Relaxed structures from a DFT study of Ni on Mo's site in free-standing monolayer 2H-MoS2

They can include metastable forms and reference structures, such as a clean host or a free molecule. Learned potentials proposed many of the starting structures, and made any amorphous part.

A slab (Mo35NiS72, charge +1, net moment 3 μB), relaxed in HSE06:
108
Lattice="18.902 0 0 -9.451 16.3696 0 0 0 19" pbc="T T F"
S -1.577 4.573 7.948
S -6.28 12.717 7.948
S 6.284 12.719 7.932
S 4.706 15.452 7.931
S -0.005 1.804 8.027
S 3.144 1.815 7.973
S 6.299 1.821 7.959
S 9.446 1.821 7.953
S 12.59 1.823 7.951
S 15.738 1.831 7.952
S 4.726 4.544 7.959
S 7.874 4.546 7.956
S 11.022 4.549 7.954
S 1.576 4.568 7.954
S 14.17 4.557 7.953
S -3.153 7.281 7.955
S 0 7.283 7.957
S 3.152 7.277 7.957
S 6.3 7.27 7.954
S 9.45 7.271 7.954
S 12.6 7.275 7.954
S -4.722 9.999 7.955
S -1.575 10.004 7.955
S 1.574 10.003 7.953
S 4.723 9.998 7.951
S 7.874 9.991 7.952
S 11.031 9.993 7.954
S -3.144 12.728 7.957
S -0.001 12.731 7.953
S 3.144 12.728 7.951
S 9.454 12.714 7.952
S -7.89 15.462 8.028
S -4.707 15.45 7.954
S -1.573 15.46 7.957
S 1.569 15.461 7.95
S 7.892 15.469 7.998
Mo 6.306 0.001 9.508
Mo 9.451 0.003 9.503
Mo 12.596 -0.001 9.497
Mo 15.697 0.006 9.486
Ni 0.38 0.218 9.54
Mo 4.728 2.73 9.511
Mo 7.875 2.728 9.506
Mo 11.02 2.729 9.502
Mo 14.163 2.737 9.5
Mo 1.57 2.781 9.517
Mo 17.288 2.78 9.509
Mo -3.156 5.466 9.505
Mo 0.001 5.468 9.509
Mo 3.154 5.461 9.508
Mo 6.3 5.456 9.506
Mo 9.449 5.455 9.504
Mo 12.597 5.459 9.503
Mo -4.727 8.184 9.504
Mo -1.577 8.188 9.505
Mo 1.576 8.189 9.505
Mo 4.728 8.183 9.503
Mo 7.874 8.178 9.502
Mo 11.026 8.18 9.503
Mo -6.295 10.904 9.505
Mo -3.148 10.91 9.505
Mo 0.001 10.914 9.503
Mo 3.15 10.91 9.5
Mo 6.297 10.908 9.498
Mo 9.451 10.897 9.501
Mo -4.715 13.636 9.509
Mo -1.571 13.64 9.505
Mo 1.573 13.642 9.5
Mo 4.725 13.641 9.494
Mo 7.854 13.59 9.487
Mo 11.052 13.582 9.51
Mo -6.257 16.339 9.517
S 7.941 15.498 10.932
S -0.004 1.828 11.018
S 12.592 1.819 11.048
S 15.734 1.818 11.045
S 4.725 10.003 11.05
S 7.872 9.995 11.049
S 3.15 12.732 11.044
S 9.441 12.717 11.046
S -7.868 15.452 11.018
S 1.575 15.461 11.049
S 3.15 1.819 11.058
S 6.304 1.821 11.058
S 9.45 1.82 11.053
S 4.729 4.549 11.058
S 7.876 4.547 11.054
S 11.023 4.547 11.052
S -1.581 4.575 11.068
S 1.577 4.577 11.068
S 14.168 4.553 11.052
S -3.154 7.281 11.055
S 0 7.287 11.055
S 3.154 7.282 11.054
S 6.301 7.274 11.054
S 9.45 7.272 11.052
S 12.599 7.274 11.053
S -4.722 9.998 11.055
S -1.573 10.005 11.054
S 1.577 10.007 11.052
S 11.027 9.993 11.053
S -6.28 12.713 11.068
S -3.14 12.726 11.055
S 0.004 12.732 11.052
S 6.29 12.729 11.053
S -4.697 15.447 11.069
S -1.567 15.459 11.054
S 4.718 15.453 11.052

A slab (Mo35NiS72, charge +1, net moment 3 μB), relaxed in HSE06:
108
Lattice="18.902 0 0 -9.451 16.3696 0 0 0 19" pbc="T T F"
S 6.29 1.819 7.949
S 9.451 1.818 7.949
S 12.612 1.819 7.949
S 0 1.927 7.949
S 4.724 4.541 7.949
S 7.875 4.54 7.949
S 11.027 4.54 7.949
S 14.178 4.541 7.949
S -1.581 4.598 7.948
S 1.581 4.598 7.948
S -3.155 7.289 7.948
S 0 7.303 7.946
S 3.155 7.289 7.948
S 6.301 7.267 7.949
S 9.451 7.263 7.948
S 12.602 7.267 7.949
S -4.725 10 7.947
S -1.576 10.014 7.948
S 1.576 10.014 7.948
S 4.725 10 7.947
S 7.873 9.985 7.948
S 11.029 9.986 7.948
S -6.293 12.714 7.944
S -3.149 12.732 7.948
S 0 12.738 7.948
S 3.149 12.732 7.948
S 6.292 12.713 7.943
S 9.451 12.705 7.947
S -4.726 15.451 7.95
S 4.726 15.451 7.95
S 3.118 1.809 7.959
S 15.784 1.809 7.959
S -7.896 15.447 7.975
S 7.896 15.447 7.974
S -1.578 15.463 7.95
S 1.578 15.463 7.95
Mo 6.294 0.003 9.498
Mo 9.451 0.003 9.498
Mo 12.608 0.003 9.498
Ni -0.001 0.131 9.509
Mo 4.712 2.722 9.498
Mo 7.872 2.723 9.498
Mo 11.03 2.723 9.498
Mo 14.191 2.722 9.498
Mo -1.557 2.793 9.5
Mo 1.556 2.793 9.5
Mo 6.299 5.449 9.498
Mo 9.451 5.447 9.498
Mo 12.604 5.449 9.498
Mo -3.159 5.473 9.498
Mo 0 5.496 9.499
Mo 3.159 5.473 9.499
Mo -1.577 8.199 9.498
Mo 1.577 8.199 9.498
Mo 4.729 8.185 9.498
Mo 7.876 8.171 9.498
Mo 11.027 8.171 9.498
Mo 14.173 8.186 9.498
Mo -3.152 10.915 9.498
Mo 0 10.921 9.498
Mo 3.152 10.915 9.498
Mo 6.299 10.899 9.497
Mo 9.451 10.89 9.497
Mo 12.603 10.9 9.498
Mo -4.725 13.634 9.498
Mo -1.576 13.644 9.498
Mo 1.576 13.644 9.498
Mo 4.725 13.634 9.497
Mo 7.871 13.595 9.496
Mo 11.031 13.595 9.496
Mo -6.309 16.33 9.498
Mo 6.309 16.33 9.498
S 3.12 1.809 11.039
S 6.291 1.819 11.047
S 9.451 1.818 11.046
S 12.611 1.819 11.047
S 15.783 1.809 11.039
S 4.724 4.541 11.048
S 7.875 4.54 11.047
S 11.027 4.54 11.047
S 14.178 4.541 11.047
S -3.155 7.289 11.048
S 3.155 7.289 11.048
S 6.301 7.267 11.047
S 9.451 7.263 11.047
S 12.601 7.267 11.047
S -4.725 10.001 11.048
S -1.576 10.014 11.047
S 1.576 10.014 11.047
S 4.725 10.001 11.048
S 7.874 9.986 11.047
S 11.028 9.986 11.047
S -3.149 12.732 11.047
S 0 12.738 11.047
S 3.149 12.732 11.047
S 9.451 12.705 11.046
S -7.897 15.449 11.019
S 7.897 15.448 11.019
S -4.725 15.451 11.046
S -1.578 15.463 11.045
S 1.578 15.463 11.045
S 4.726 15.451 11.045
S 0 1.933 11.057
S -1.582 4.599 11.051
S 1.582 4.599 11.051
S 0 7.304 11.051
S -6.293 12.714 11.051
S 6.293 12.714 11.051

A slab (Mo35NiS72, charge +1, net moment 1 μB), relaxed in HSE06:
108
Lattice="18.902 0 0 -9.451 16.3696 0 0 0 19" pbc="T T F"
S 0 1.941 7.944
S -1.582 4.603 7.949
S 1.582 4.603 7.949
S 0 7.306 7.947
S -4.724 9.999 7.949
S 4.724 9.999 7.949
S 7.873 9.982 7.949
S 11.03 9.982 7.949
S -6.29 12.711 7.942
S 3.149 12.732 7.95
S 6.29 12.71 7.941
S 3.117 1.808 7.961
S 6.289 1.818 7.952
S 9.451 1.818 7.951
S 12.613 1.819 7.951
S 15.786 1.808 7.96
S 4.723 4.541 7.951
S 7.874 4.539 7.952
S 11.028 4.539 7.952
S 14.179 4.541 7.95
S -3.155 7.29 7.95
S 3.155 7.29 7.95
S 6.3 7.264 7.951
S 9.451 7.26 7.951
S 12.602 7.265 7.951
S -1.576 10.015 7.95
S 1.576 10.015 7.95
S -3.149 12.732 7.951
S 0 12.739 7.95
S 9.451 12.7 7.95
S -7.905 15.445 7.98
S 7.906 15.445 7.979
S -4.729 15.451 7.952
S -1.579 15.464 7.953
S 1.578 15.464 7.952
S 4.729 15.451 7.95
Mo 6.291 0.002 9.5
Mo 9.451 0.002 9.5
Mo 12.61 0.002 9.499
Ni 0.001 0.168 9.506
Mo 4.71 2.722 9.501
Mo 7.871 2.722 9.501
Mo 11.031 2.722 9.5
Mo 14.193 2.722 9.499
Mo -1.554 2.797 9.5
Mo 1.554 2.798 9.501
Mo 6.298 5.447 9.501
Mo 9.451 5.445 9.5
Mo 12.604 5.447 9.5
Mo -3.16 5.475 9.5
Mo 0 5.5 9.501
Mo 3.16 5.475 9.501
Mo -1.577 8.2 9.5
Mo 1.577 8.2 9.5
Mo 4.729 8.185 9.5
Mo 7.875 8.168 9.5
Mo 11.027 8.168 9.5
Mo 14.173 8.185 9.5
Mo -3.152 10.916 9.5
Mo 0 10.922 9.5
Mo 3.152 10.915 9.499
Mo 6.299 10.898 9.498
Mo 9.451 10.885 9.499
Mo 12.603 10.898 9.499
Mo -4.727 13.635 9.5
Mo -1.576 13.645 9.5
Mo 1.576 13.645 9.499
Mo 4.728 13.634 9.498
Mo 7.864 13.585 9.497
Mo 11.037 13.585 9.498
Mo -6.312 16.33 9.499
Mo 6.312 16.33 9.497
S 3.117 1.807 11.04
S 6.289 1.818 11.049
S 9.451 1.817 11.049
S 12.613 1.818 11.048
S 15.785 1.807 11.038
S 7.875 4.539 11.049
S 11.028 4.539 11.049
S 14.179 4.54 11.05
S 6.3 7.265 11.049
S 9.451 7.261 11.049
S 12.602 7.265 11.049
S -1.576 10.015 11.05
S 1.577 10.016 11.049
S 4.725 10 11.05
S 7.873 9.983 11.049
S 11.029 9.983 11.049
S -3.149 12.733 11.049
S 0 12.739 11.049
S 3.15 12.733 11.048
S 9.451 12.701 11.046
S -7.907 15.447 11.015
S 7.907 15.447 11.014
S -4.73 15.451 11.048
S -1.578 15.464 11.047
S 1.579 15.464 11.046
S 4.73 15.451 11.046
S 0 1.943 11.059
S 4.723 4.541 11.05
S -1.583 4.603 11.052
S 1.582 4.603 11.052
S -3.155 7.29 11.05
S 0 7.307 11.054
S 3.155 7.29 11.051
S -4.725 10 11.05
S -6.291 12.711 11.056
S 6.29 12.711 11.055

A slab (Mo35NiS72), relaxed in HSE06:
108
Lattice="18.902 0 0 -9.451 16.3696 0 0 0 19" pbc="T T F"
S 7.7 15.358 7.797
S 6.251 12.68 7.945
S 4.656 15.443 7.946
S 9.441 1.82 8.025
S 12.589 1.823 7.995
S 15.768 1.852 7.977
S 7.871 4.544 8.033
S -1.555 4.563 8.038
S 11.024 4.551 8.015
S 14.181 4.56 8.012
S -3.145 7.28 8.026
S 0.003 7.274 8.043
S 3.147 7.268 8.039
S 6.297 7.266 8.025
S 9.453 7.272 8.015
S 12.605 7.277 8.015
S -4.719 10.005 8.026
S -1.578 10.002 8.03
S 1.564 9.994 8.023
S 4.71 9.985 8.006
S 7.874 9.99 7.995
S 11.04 10.001 8.011
S -6.277 12.741 8.038
S -3.15 12.735 8.043
S -0.014 12.727 8.023
S 3.116 12.712 7.989
S 9.488 12.729 7.977
S -1.583 15.461 8.039
S 1.551 15.456 8.006
S 3.135 1.81 8.119
S 6.289 1.821 8.06
S 1.579 4.546 8.067
S 4.722 4.536 8.06
S -4.724 15.463 8.067
S 0.011 1.732 8.213
S -7.946 15.514 8.214
Mo 7.847 13.631 9.427
Mo 6.278 16.349 9.427
Mo 14.172 2.723 9.539
Mo 6.291 10.902 9.537
Mo 9.445 10.912 9.539
Mo 4.706 13.63 9.505
Mo 3.137 16.367 9.537
Mo 6.314 0 9.606
Mo 9.453 0 9.573
Mo 4.735 2.734 9.627
Mo 7.881 2.73 9.587
Mo 11.028 2.729 9.559
Mo 17.293 2.773 9.601
Mo -3.15 5.464 9.575
Mo 0.006 5.469 9.606
Mo 3.157 5.469 9.606
Mo 6.305 5.46 9.587
Mo 9.454 5.458 9.568
Mo 12.603 5.458 9.561
Mo -4.725 8.185 9.57
Mo -1.577 8.188 9.582
Mo 1.576 8.19 9.585
Mo 4.726 8.187 9.573
Mo 7.878 8.185 9.559
Mo 11.028 8.185 9.561
Mo -6.294 10.909 9.575
Mo -3.148 10.91 9.582
Mo -0.002 10.912 9.575
Mo 3.144 10.91 9.557
Mo -4.712 13.639 9.606
Mo -1.57 13.639 9.585
Mo 1.569 13.637 9.557
Mo 11.048 13.589 9.601
Mo 1.578 2.791 9.667
Mo -6.245 16.341 9.667
Ni 0.458 0.265 9.81
S 8.025 15.546 10.839
S 6.311 12.761 11.04
S 4.756 15.454 11.04
S 9.468 1.82 11.121
S 12.608 1.81 11.094
S 15.739 1.765 11.064
S 11.032 4.546 11.11
S 14.172 4.533 11.104
S 7.89 4.555 11.129
S -3.158 7.279 11.124
S -0.003 7.297 11.14
S 3.16 7.3 11.137
S 6.31 7.29 11.121
S 9.453 7.281 11.11
S 12.598 7.273 11.112
S -4.726 9.994 11.124
S -1.573 10.005 11.129
S 1.58 10.015 11.122
S 4.73 10.018 11.106
S 7.871 10.013 11.094
S 11.012 10.006 11.104
S -3.133 12.719 11.14
S 0.012 12.731 11.122
S 3.161 12.738 11.091
S 9.398 12.748 11.064
S -1.549 15.456 11.137
S 1.59 15.456 11.106
S 3.175 1.833 11.197
S 6.326 1.823 11.154
S 0.009 1.902 11.203
S -1.592 4.575 11.152
S 1.586 4.612 11.184
S 4.742 4.567 11.154
S -6.285 12.703 11.152
S -7.801 15.426 11.202
S -4.664 15.437 11.184

A slab (Mo35NiS72, net moment 2 μB), relaxed in HSE06:
108
Lattice="18.902 0 0 -9.451 16.3696 0 0 0 19" pbc="T T F"
S -7.693 15.356 7.798
S 3.134 1.848 7.984
S 6.311 1.824 8.001
S 9.461 1.82 8.029
S 11.031 4.544 8.036
S 1.556 4.568 8.037
S 4.72 4.56 8.016
S 7.878 4.55 8.019
S -3.147 7.267 8.043
S -0.003 7.274 8.047
S 3.145 7.281 8.03
S 6.297 7.277 8.02
S 9.449 7.272 8.019
S 12.605 7.266 8.029
S -4.71 9.985 8.012
S -1.564 9.994 8.028
S 1.577 10.002 8.034
S 4.718 10.004 8.029
S 7.861 10.001 8.015
S 11.027 9.991 8
S -6.25 12.681 7.95
S -3.116 12.712 7.995
S 0.014 12.727 8.027
S 3.149 12.735 8.045
S 6.273 12.737 8.035
S 9.418 12.732 7.982
S -4.656 15.442 7.951
S -1.551 15.456 8.012
S 1.583 15.461 8.042
S 12.613 1.821 8.06
S 15.769 1.809 8.116
S -1.576 4.542 8.071
S 14.181 4.536 8.061
S 4.729 15.463 8.069
S 0 1.724 8.216
S 7.959 15.509 8.215
Mo -7.842 13.626 9.432
Mo -6.271 16.348 9.433
Mo 4.728 2.726 9.544
Mo -6.291 10.903 9.542
Mo 9.454 10.912 9.543
Mo -4.707 13.63 9.511
Mo -3.137 16.366 9.543
Mo 9.45 0 9.577
Mo 12.59 -0.001 9.606
Mo 7.875 2.729 9.564
Mo 11.022 2.73 9.59
Mo 14.17 2.732 9.626
Mo 1.603 2.785 9.605
Mo -3.156 5.466 9.608
Mo -0.004 5.469 9.609
Mo 3.15 5.466 9.579
Mo 6.299 5.457 9.566
Mo 9.448 5.458 9.572
Mo 12.598 5.459 9.59
Mo -4.726 8.185 9.577
Mo -1.576 8.189 9.589
Mo 1.577 8.189 9.586
Mo 4.725 8.185 9.574
Mo 7.874 8.185 9.565
Mo 11.025 8.185 9.563
Mo -3.144 10.909 9.562
Mo 0.002 10.912 9.58
Mo 3.148 10.91 9.585
Mo 6.292 10.908 9.578
Mo -1.568 13.637 9.562
Mo 1.571 13.64 9.588
Mo 4.713 13.638 9.606
Mo 7.841 13.589 9.603
Mo -1.577 2.782 9.667
Mo 6.253 16.344 9.665
Ni 18.463 0.254 9.814
S -8.011 15.537 10.865
S -6.31 12.76 11.046
S -4.754 15.453 11.046
S 3.162 1.761 11.065
S 6.293 1.811 11.098
S 9.436 1.82 11.125
S 4.729 4.534 11.109
S 7.87 4.546 11.114
S 11.014 4.554 11.131
S -3.159 7.297 11.141
S 0.002 7.296 11.143
S 3.158 7.28 11.128
S 6.304 7.273 11.116
S 9.449 7.281 11.114
S 12.592 7.288 11.125
S -4.73 10.016 11.11
S -1.58 10.014 11.127
S 1.573 10.005 11.133
S 4.725 9.994 11.127
S 7.889 10.007 11.108
S 11.028 10.014 11.097
S -3.16 12.737 11.096
S -0.011 12.731 11.126
S 3.134 12.72 11.142
S 9.506 12.751 11.064
S -1.588 15.457 11.11
S 1.553 15.457 11.139
S 12.578 1.822 11.155
S 15.728 1.831 11.198
S -0.001 1.895 11.202
S -1.584 4.606 11.184
S 1.592 4.581 11.161
S 14.162 4.565 11.156
S 6.28 12.7 11.158
S 4.67 15.439 11.182
S 7.809 15.422 11.201

A slab (Mo35NiS72, net moment 4 μB), relaxed in HSE06:
108
Lattice="18.902 0 0 -9.451 16.3696 0 0 0 19" pbc="T T F"
S 1.59 4.592 7.943
S 0 7.295 7.949
S 3.153 7.289 7.949
S 4.716 9.994 7.949
S -6.303 12.734 7.95
S 3.133 12.722 7.949
S 6.269 12.696 7.943
S -4.728 15.461 7.95
S 3.155 1.826 7.956
S 6.307 1.821 7.952
S 9.459 1.818 7.952
S 12.618 1.815 7.952
S 15.796 1.793 7.965
S 0.026 1.881 7.962
S 7.884 4.545 7.952
S 11.036 4.541 7.952
S 14.189 4.534 7.952
S -1.567 4.576 7.951
S 4.734 4.554 7.951
S -3.151 7.281 7.952
S 6.305 7.273 7.952
S 9.457 7.269 7.952
S 12.606 7.268 7.952
S -4.729 10.005 7.952
S -1.581 10.01 7.95
S 1.568 10.008 7.95
S 7.874 9.992 7.952
S 11.027 9.997 7.952
S -3.155 12.735 7.952
S -0.008 12.733 7.951
S 9.447 12.724 7.956
S 4.704 15.438 7.952
S 7.835 15.406 7.962
S -7.917 15.484 7.984
S -1.578 15.462 7.952
S 1.57 15.458 7.952
Mo 3.166 0.008 9.5
Mo 6.3 0.001 9.5
Mo 9.45 0 9.5
Ni 18.799 0.059 9.503
Mo 4.735 2.736 9.5
Mo 7.885 2.727 9.5
Mo 11.039 2.723 9.5
Mo 14.2 2.714 9.5
Mo -1.529 2.769 9.5
Mo 1.606 2.793 9.5
Mo 12.612 5.448 9.5
Mo -3.148 5.462 9.5
Mo 0.008 5.485 9.5
Mo 3.162 5.479 9.5
Mo 6.309 5.457 9.5
Mo 9.46 5.451 9.5
Mo -4.726 8.186 9.5
Mo -1.577 8.194 9.5
Mo 1.575 8.195 9.5
Mo 4.726 8.185 9.5
Mo 7.88 8.178 9.5
Mo 11.031 8.178 9.5
Mo -6.302 10.913 9.5
Mo -3.155 10.916 9.5
Mo -0.007 10.917 9.5
Mo 3.142 10.908 9.5
Mo 6.287 10.891 9.5
Mo 9.449 10.901 9.5
Mo -4.731 13.644 9.5
Mo -1.58 13.643 9.5
Mo 1.566 13.638 9.5
Mo 4.705 13.621 9.5
Mo 7.835 13.582 9.5
Mo 11.026 13.624 9.5
Mo 6.288 16.309 9.5
Mo 3.147 16.365 9.5
S 3.155 1.826 11.044
S 6.307 1.821 11.047
S 9.459 1.818 11.047
S 12.618 1.815 11.047
S 15.796 1.793 11.035
S 0.026 1.882 11.039
S 7.884 4.545 11.047
S 11.036 4.541 11.047
S 14.189 4.534 11.047
S -1.567 4.576 11.048
S 4.734 4.555 11.048
S -3.151 7.281 11.048
S 6.305 7.273 11.048
S 9.457 7.269 11.048
S 12.606 7.268 11.047
S -4.729 10.005 11.048
S -1.581 10.01 11.049
S 1.568 10.008 11.05
S 7.874 9.992 11.048
S 11.027 9.997 11.048
S -3.155 12.735 11.047
S -0.008 12.733 11.049
S 9.447 12.724 11.044
S 4.704 15.438 11.049
S 7.835 15.407 11.038
S -7.917 15.484 11.017
S -1.578 15.462 11.048
S 1.57 15.458 11.048
S 1.59 4.593 11.057
S 0 7.295 11.051
S 3.153 7.289 11.051
S 4.715 9.994 11.051
S -6.303 12.734 11.05
S 3.133 12.722 11.051
S 6.269 12.696 11.057
S -4.728 15.461 11.05

A slab (Mo35NiS72, net moment 2 μB), relaxed in HSE06:
108
Lattice="18.902 0 0 -9.451 16.3696 0 0 0 19" pbc="T T F"
S 1.589 4.591 7.943
S -0.001 7.294 7.949
S 3.154 7.287 7.949
S 1.568 10.006 7.95
S 4.716 9.994 7.949
S -6.304 12.737 7.95
S 3.131 12.72 7.949
S 6.268 12.698 7.945
S 4.695 15.436 7.949
S -4.72 15.458 7.945
S 3.156 1.83 7.958
S 6.311 1.82 7.951
S 9.46 1.818 7.952
S 12.617 1.814 7.952
S 15.796 1.793 7.967
S 0.022 1.881 7.962
S 7.885 4.546 7.952
S 11.036 4.542 7.952
S 14.188 4.534 7.953
S -1.568 4.577 7.95
S 4.736 4.554 7.952
S -3.152 7.282 7.951
S 6.306 7.274 7.951
S 9.457 7.27 7.952
S 12.606 7.27 7.952
S -4.729 10.006 7.951
S -1.581 10.009 7.95
S 7.875 9.994 7.952
S 11.028 9.999 7.952
S -3.155 12.733 7.952
S -0.009 12.731 7.95
S 9.444 12.727 7.954
S 7.816 15.406 7.955
S -7.926 15.5 7.997
S -1.576 15.46 7.951
S 1.567 15.456 7.951
Mo 3.179 0.001 9.5
Mo 6.304 0.001 9.499
Mo 9.45 -0.001 9.499
Ni 18.752 0.052 9.506
Mo 4.74 2.734 9.5
Mo 7.886 2.728 9.499
Mo 11.039 2.723 9.499
Mo 14.198 2.714 9.5
Mo -1.531 2.774 9.5
Mo 1.613 2.797 9.501
Mo 12.612 5.449 9.499
Mo -3.148 5.463 9.5
Mo 0.006 5.483 9.5
Mo 3.162 5.477 9.5
Mo 6.31 5.458 9.499
Mo 9.46 5.453 9.499
Mo -4.727 8.187 9.499
Mo -1.578 8.194 9.499
Mo 1.575 8.193 9.5
Mo 4.726 8.184 9.5
Mo 7.88 8.179 9.5
Mo 11.031 8.179 9.499
Mo -6.302 10.914 9.5
Mo -3.155 10.915 9.5
Mo -0.007 10.915 9.5
Mo 3.141 10.907 9.5
Mo 6.287 10.893 9.5
Mo 9.45 10.904 9.5
Mo -4.728 13.644 9.5
Mo -1.579 13.642 9.499
Mo 1.564 13.636 9.5
Mo 4.7 13.62 9.5
Mo 7.838 13.584 9.5
Mo 11.024 13.63 9.499
Mo 6.278 16.302 9.5
Mo 3.142 16.364 9.5
S 3.156 1.83 11.043
S 6.311 1.82 11.048
S 9.46 1.818 11.047
S 12.617 1.814 11.047
S 15.796 1.794 11.033
S 0.021 1.884 11.041
S 7.885 4.546 11.047
S 11.036 4.542 11.047
S 14.188 4.534 11.046
S -1.569 4.578 11.05
S 4.736 4.554 11.048
S -3.152 7.282 11.048
S 6.306 7.274 11.048
S 9.457 7.27 11.047
S 12.606 7.269 11.047
S -4.729 10.006 11.048
S -1.581 10.009 11.049
S 1.568 10.006 11.049
S 7.875 9.994 11.048
S 11.028 9.999 11.047
S -6.304 12.737 11.049
S -3.154 12.733 11.047
S -0.009 12.731 11.049
S 9.444 12.727 11.045
S 7.815 15.407 11.045
S -7.927 15.502 11
S -1.576 15.46 11.048
S 1.567 15.456 11.048
S 1.589 4.592 11.057
S -0.001 7.294 11.05
S 3.154 7.287 11.05
S 4.716 9.994 11.051
S 3.131 12.72 11.051
S 6.268 12.698 11.055
S 4.694 15.436 11.051
S -4.719 15.457 11.054

A slab (Mo35NiS72), relaxed in HSE06:
108
Lattice="18.902 0 0 -9.451 16.3696 0 0 0 19" pbc="T T F"
S -7.697 15.356 7.797
S -6.249 12.68 7.946
S -4.655 15.442 7.946
S 6.314 1.822 7.995
S 9.462 1.819 8.026
S 3.135 1.85 7.977
S 7.879 4.55 8.015
S 11.032 4.543 8.034
S 1.556 4.562 8.037
S 4.722 4.559 8.011
S -3.146 7.268 8.04
S -0.002 7.273 8.043
S 3.147 7.279 8.025
S 6.298 7.277 8.015
S 9.45 7.271 8.015
S 12.606 7.265 8.026
S -4.708 9.984 8.007
S -1.562 9.993 8.024
S 1.579 10.001 8.03
S 4.721 10.005 8.026
S 7.864 10.001 8.012
S 11.03 9.99 7.996
S -3.114 12.711 7.99
S 0.016 12.726 8.024
S 3.152 12.735 8.044
S 6.278 12.741 8.038
S 9.416 12.73 7.978
S -1.55 15.455 8.007
S 1.584 15.46 8.04
S 12.613 1.821 8.061
S 15.767 1.81 8.12
S -1.578 4.546 8.068
S 14.181 4.536 8.06
S 4.725 15.463 8.068
S -0.011 1.73 8.214
S 7.947 15.514 8.215
Mo -7.845 13.631 9.428
Mo -6.276 16.348 9.427
Mo 4.73 2.722 9.538
Mo -6.29 10.902 9.538
Mo 9.458 10.912 9.539
Mo -4.705 13.629 9.506
Mo -3.135 16.366 9.537
Mo 9.45 -0.001 9.574
Mo 12.588 -0.001 9.607
Mo 7.875 2.729 9.559
Mo 11.022 2.73 9.588
Mo 14.167 2.734 9.628
Mo 1.61 2.772 9.6
Mo -3.156 5.468 9.607
Mo -0.004 5.468 9.606
Mo 3.151 5.463 9.574
Mo 6.3 5.457 9.561
Mo 9.449 5.458 9.569
Mo 12.598 5.46 9.588
Mo -4.725 8.186 9.574
Mo -1.574 8.189 9.585
Mo 1.578 8.187 9.582
Mo 4.727 8.184 9.57
Mo 7.875 8.185 9.561
Mo 11.026 8.185 9.56
Mo -3.142 10.909 9.558
Mo 0.004 10.911 9.576
Mo 3.15 10.909 9.582
Mo 6.295 10.909 9.575
Mo -1.568 13.636 9.558
Mo 1.572 13.639 9.586
Mo 4.713 13.639 9.607
Mo 7.855 13.589 9.601
Mo -1.578 2.79 9.668
Mo 6.245 16.341 9.668
Ni 18.444 0.264 9.811
S -8.019 15.543 10.844
S -6.309 12.76 11.041
S -4.754 15.454 11.04
S 3.163 1.764 11.064
S 6.295 1.81 11.094
S 9.434 1.819 11.122
S 4.731 4.532 11.103
S 7.87 4.546 11.11
S 11.013 4.555 11.129
S -3.158 7.299 11.138
S 0.004 7.295 11.14
S 3.16 7.278 11.124
S 6.305 7.272 11.112
S 9.449 7.281 11.111
S 12.593 7.289 11.122
S -4.728 10.017 11.106
S -1.578 10.014 11.123
S 1.575 10.003 11.129
S 4.728 9.994 11.124
S 7.892 10.006 11.104
S 11.032 10.013 11.094
S -3.159 12.737 11.092
S -0.011 12.73 11.123
S 3.135 12.718 11.14
S 9.505 12.748 11.065
S -1.588 15.456 11.106
S 1.55 15.455 11.138
S 12.576 1.822 11.156
S 15.728 1.833 11.198
S -0.007 1.9 11.202
S -1.585 4.612 11.184
S 1.593 4.573 11.152
S 14.161 4.567 11.155
S 6.287 12.703 11.153
S 4.665 15.437 11.185
S 7.802 15.426 11.203
